Relaxed point defects in Al2SiSe (I-42d)

Each is one defect in a periodic cell, named by the atoms that it adds and removes. Nearby atoms may have rearranged, and its site needn't be the most stable one. Unless it was free, the lattice is the bulk crystal's, which may come from another functional.

V in place of one Al atom (Al23Se12Si12V, charge +2), relaxed in r2SCAN:
48
Lattice="2.8512 -8.5535 -5.7639 2.8512 8.5535 -5.7639 8.5535 -2.8512 5.7639" pbc="T T T"
Si 5.719 -2.886 -8.674
Se 8.509 -0.06 -8.624
Al 4.21 -4.134 -7.258
Al 7.066 -1.604 -7.154
Al 4.26 1.451 -7.228
Se 5.629 -5.696 -5.766
Si 8.539 -2.896 -5.76
Se 5.687 -0.019 -5.769
Si 2.893 2.866 -5.822
Si 8.542 2.855 -5.753
Se 11.363 -0.005 -5.736
Si 2.889 -8.433 -5.638
Al 4.194 4.259 -4.351
V 4.33 -7.127 -4.287
Al 7.223 -4.275 -4.279
Al 12.913 -4.294 -4.273
Al 4.138 -1.424 -4.312
Al 9.814 -1.445 -4.308
Al 7.226 1.417 -4.326
Si 2.856 -5.782 -2.997
Si 8.542 -5.722 -2.88
Se 11.374 -2.878 -2.895
Se 5.688 -2.835 -2.889
Si 2.843 0.04 -2.895
Si 8.542 0.011 -2.883
Se 5.708 2.858 -2.897
Si 8.589 5.693 -2.838
Al 4.321 -4.41 -1.493
Al 4.301 1.309 -1.475
Al 9.986 1.32 -1.464
Al 9.969 -10.005 -1.431
Al 7.125 -7.002 -1.424
Al 9.924 -4.39 -1.424
Al 1.488 -1.263 -1.402
Al 7.119 -1.289 -1.436
Al 7.125 4.371 -1.438
Si 11.393 -5.682 -0.01
Se 2.873 -2.868 -0.031
Se 8.538 -2.83 -0.009
Si 5.703 0.032 0.003
Se 8.585 2.866 -0.014
Al 10.043 -7.093 1.394
Al 7.031 -4.26 1.435
Al 4.438 -1.446 1.419
Al 10.111 -1.414 1.389
Al 7.027 1.449 1.435
Se 8.576 -5.664 2.921
Se 8.558 0.002 2.852

V in place of one Al atom (Al23Se12Si12V, atomic moments summing to 1.9 μB), relaxed in r2SCAN:
48
Lattice="2.8512 -8.5535 -5.7639 2.8512 8.5535 -5.7639 8.5535 -2.8512 5.7639" pbc="T T T"
Si 5.694 -2.85 -8.664
Si 5.694 2.809 -8.687
Se 8.589 -0.075 -8.588
Al 4.254 -4.145 -7.232
Al 7.108 -1.576 -7.183
Al 4.272 1.517 -7.213
Se 5.724 -5.654 -5.828
Si 8.554 -2.865 -5.752
Se 5.694 -0.013 -5.767
Si 2.851 -8.491 -5.718
Se 11.388 -0.006 -5.747
V 4.338 -7.128 -4.303
Al 7.239 -4.276 -4.311
Al 12.938 -4.26 -4.321
Al 4.146 -1.425 -4.322
Al 9.849 -1.428 -4.311
Al 7.237 1.428 -4.334
Al 4.159 4.284 -4.338
Si 8.538 -5.719 -2.878
Se 5.688 -2.85 -2.889
Se 11.379 -2.864 -2.877
Si 2.847 0.013 -2.887
Si 8.544 0.01 -2.885
Se 5.703 2.864 -2.903
Si 8.571 5.689 -2.869
Al 4.26 -4.409 -1.462
Al 4.286 1.328 -1.465
Al 9.98 -10.071 -1.437
Al 7.132 -7.029 -1.42
Al 9.945 -4.391 -1.434
Al 1.416 -1.266 -1.419
Al 7.112 -1.298 -1.445
Al 9.978 1.317 -1.448
Al 7.126 4.388 -1.437
Si 5.696 -5.695 -0.009
Si 11.395 -5.69 -0.013
Se 2.843 -2.85 -0.015
Se 8.535 -2.839 -0.007
Si 5.687 0.011 -0.004
Si 11.413 0.004 -0.02
Se 8.556 2.853 -0.007
Al 10.097 -7.124 1.433
Al 7.017 -4.282 1.44
Al 4.406 -1.448 1.436
Al 10.095 -1.42 1.426
Al 7.007 1.433 1.434
Se 8.556 -5.694 2.893
Se 8.545 0.005 2.862

V in place of one Al atom (Al23Se12Si12V, charge -2, atomic moments summing to 2.7 μB), loosely relaxed in r2SCAN:
48
Lattice="2.8512 -8.5535 -5.7639 2.8512 8.5535 -5.7639 8.5535 -2.8512 5.7639" pbc="T T T"
Si 5.677 -2.79 -8.704
Se 8.601 -0.168 -8.473
Al 4.217 -4.072 -7.306
Al 4.297 1.586 -7.23
Al 7.09 -1.62 -7.134
Se 5.767 -5.521 -5.985
Si 8.561 -2.869 -5.704
Se 5.674 -0.016 -5.741
Se 11.398 -0.022 -5.737
Si 2.934 -8.344 -5.635
Al 12.98 -4.161 -4.371
V 4.667 -7.091 -4.318
Al 7.22 -4.301 -4.321
Al 4.12 -1.44 -4.322
Al 9.854 -1.414 -4.293
Al 7.247 1.426 -4.335
Al 4.147 4.315 -4.342
Si 2.923 -5.884 -3.005
Si 8.502 -5.755 -2.885
Se 5.664 -2.877 -2.889
Se 11.367 -2.855 -2.851
Si 2.814 -0.006 -2.89
Si 8.519 0.002 -2.862
Se 11.414 2.842 -2.864
Se 5.704 2.874 -2.913
Al 4.194 -4.496 -1.491
Al 9.926 -4.423 -1.451
Al 4.247 1.341 -1.488
Al 10.008 -10.128 -1.41
Al 7.099 -7.067 -1.416
Al 7.063 -1.302 -1.438
Al 1.353 -1.204 -1.364
Al 9.971 1.312 -1.444
Al 7.119 4.414 -1.436
Si 5.689 -5.701 -0.017
Si 11.361 -5.711 -0.004
Se 8.515 -2.851 -0.015
Se 2.836 -2.835 -0.01
Si 5.635 0.021 0
Si 11.408 0.011 -0.009
Se 8.556 2.872 -0.013
Al 7.01 -4.322 1.449
Al 10.092 -1.423 1.418
Al 6.995 1.437 1.413
Al 10.144 -7.195 1.481
Al 4.386 -1.454 1.475
Se 8.527 0.007 2.831
Si 5.736 -2.873 2.887

V in place of one Al atom (Al23Se12Si12V, charge -1, atomic moments summing to 2.4 μB), loosely relaxed in r2SCAN:
48
Lattice="2.8512 -8.5535 -5.7639 2.8512 8.5535 -5.7639 8.5535 -2.8512 5.7639" pbc="T T T"
Si 5.683 -2.795 -8.693
Se 8.589 -0.154 -8.487
Al 4.222 -4.092 -7.305
Al 4.301 1.57 -7.218
Al 7.093 -1.607 -7.135
Se 5.766 -5.534 -5.981
Si 2.932 -8.374 -5.657
Si 8.569 -2.868 -5.714
Se 5.682 -0.011 -5.743
Se 11.403 -0.02 -5.727
Al 12.982 -4.175 -4.367
V 4.626 -7.089 -4.332
Al 7.227 -4.284 -4.318
Al 4.127 -1.44 -4.335
Al 9.863 -1.423 -4.285
Al 7.246 1.428 -4.33
Al 4.147 4.309 -4.336
Si 2.92 -5.86 -2.983
Si 8.499 -5.75 -2.876
Se 5.663 -2.869 -2.892
Se 11.378 -2.862 -2.854
Si 2.815 -0.016 -2.896
Si 8.529 0.005 -2.86
Se 11.406 2.846 -2.872
Se 5.707 2.872 -2.913
Si 8.576 5.688 -2.867
Al 4.198 -4.458 -1.478
Al 4.253 1.34 -1.507
Al 10.008 -10.115 -1.417
Al 7.122 -7.078 -1.389
Al 9.922 -4.403 -1.448
Al 7.066 -1.306 -1.445
Al 1.355 -1.238 -1.386
Al 9.971 1.324 -1.435
Al 7.125 4.398 -1.43
Si 5.691 -5.697 -0.017
Si 11.363 -5.71 -0.019
Se 2.836 -2.845 -0.013
Se 8.51 -2.845 -0.013
Si 5.629 0.015 -0.013
Si 11.407 0.008 -0.01
Se 8.55 2.863 0.001
Al 10.084 -1.424 1.419
Al 6.983 1.43 1.411
Al 10.147 -7.18 1.483
Al 7.006 -4.305 1.451
Al 4.38 -1.453 1.47
Se 8.521 0.006 2.832

V in place of one Al atom (Al23Se12Si12V, charge +1, atomic moments summing to 1.2 μB), relaxed in r2SCAN:
48
Lattice="2.8512 -8.5535 -5.7639 2.8512 8.5535 -5.7639 8.5535 -2.8512 5.7639" pbc="T T T"
Si 5.704 0.085 -11.415
Si 5.702 -2.869 -8.672
Se 8.562 -0.081 -8.616
Al 4.231 -4.138 -7.246
Al 7.088 -1.592 -7.174
Al 4.274 1.492 -7.219
Se 5.701 -5.656 -5.783
Si 8.556 -2.873 -5.757
Se 5.693 -0.02 -5.768
Si 2.872 2.858 -5.8
Se 11.384 -0.006 -5.747
V 4.364 -7.13 -4.311
Al 7.24 -4.257 -4.29
Al 12.905 -4.278 -4.296
Al 4.141 -1.423 -4.319
Al 9.842 -1.433 -4.314
Al 7.234 1.421 -4.335
Al 4.176 4.271 -4.347
Si 2.847 -5.777 -2.978
Si 8.539 -5.716 -2.876
Se 11.377 -2.863 -2.871
Se 5.685 -2.838 -2.885
Si 2.845 0.028 -2.893
Si 8.547 0.01 -2.885
Se 5.705 2.857 -2.899
Si 8.576 5.69 -2.858
Al 4.284 -4.42 -1.493
Al 4.287 1.32 -1.468
Al 9.983 1.319 -1.457
Al 9.979 -10.055 -1.436
Al 7.125 -7.024 -1.43
Al 9.936 -4.39 -1.426
Al 7.116 -1.289 -1.44
Al 1.445 -1.244 -1.405
Al 7.127 4.378 -1.44
Si 5.696 -5.696 -0.002
Si 11.392 -5.69 -0.007
Se 2.85 -2.861 -0.035
Se 8.536 -2.835 -0.006
Si 5.69 0.02 0
Se 8.562 2.85 -0.009
Al 10.068 -7.108 1.423
Al 7.024 -4.27 1.442
Al 4.417 -1.457 1.422
Al 10.097 -1.415 1.412
Al 7.011 1.438 1.438
Se 8.565 -5.669 2.916
Se 8.547 0.004 2.862

One Al vacancy (Al31Se16Si16), relaxed in r2SCAN:
63
Lattice="-11.4047 0 0 0 -11.4047 0 17.1071 17.1071 11.5279" pbc="T T T"
Se -2.796 -2.792 0.023
Si -5.78 -0.022 0
Se -8.621 -2.777 0.066
Si -0.061 0.542 0.497
Al -1.328 -7.253 1.343
Al -7.043 -7.141 1.326
Al -4.324 -4.277 1.441
Al 1.234 -4.277 1.441
Al -4.496 1.426 1.441
Al -1.328 -1.3 1.539
Al -7.043 -1.413 1.556
Si -0.061 2.31 2.385
Se 2.783 -5.777 2.816
Se -2.796 -5.762 2.859
Si -5.717 -2.937 2.894
Si -0.028 -2.83 2.912
Se -3.014 -0.046 2.938
Se 2.835 -0.019 2.91
Si -5.78 2.873 2.882
Al 1.485 3.722 3.893
Al -1.461 1.469 4.22
Al 4.236 -4.246 4.318
Al 1.499 -1.548 4.307
Al 4.251 1.427 4.298
Al -4.283 4.149 4.298
Al -1.405 -4.214 4.36
Al -4.359 -1.612 4.386
Se -0.021 -0.029 5.726
Si 2.823 2.816 5.706
Si -2.816 2.856 5.715
Se 0.017 5.56 5.674
Se 5.701 0.001 5.82
Se 5.694 5.667 5.776
Si 2.844 8.493 5.776
Si 8.54 8.509 5.79
Al 1.487 1.415 7.155
Al 7.232 1.516 7.235
Al 4.136 4.248 7.202
Al 9.838 4.305 7.208
Al 1.529 7.038 7.174
Al 4.134 9.966 7.216
Al 9.837 9.993 7.194
Al 7.19 7.139 7.255
Se 11.396 2.886 8.634
Se 11.403 8.553 8.59
Si 2.837 11.449 8.62
Si 8.547 11.466 8.634
Se 5.719 2.994 8.736
Si 2.886 5.698 8.695
Si 8.525 5.738 8.703
Se 5.682 8.583 8.684
Al 12.748 10.166 10.024
Al 4.297 12.768 10.05
Al 12.824 4.405 10.111
Al 9.953 7.127 10.112
Al 7.202 10.101 10.103
Al 9.939 12.799 10.092
Al 4.241 7.084 10.19
Al 7.187 4.832 10.517
Se 8.537 8.573 11.5
Se 14.093 8.6 11.472
Si 5.675 11.383 11.498
Si 11.39 11.49 11.516
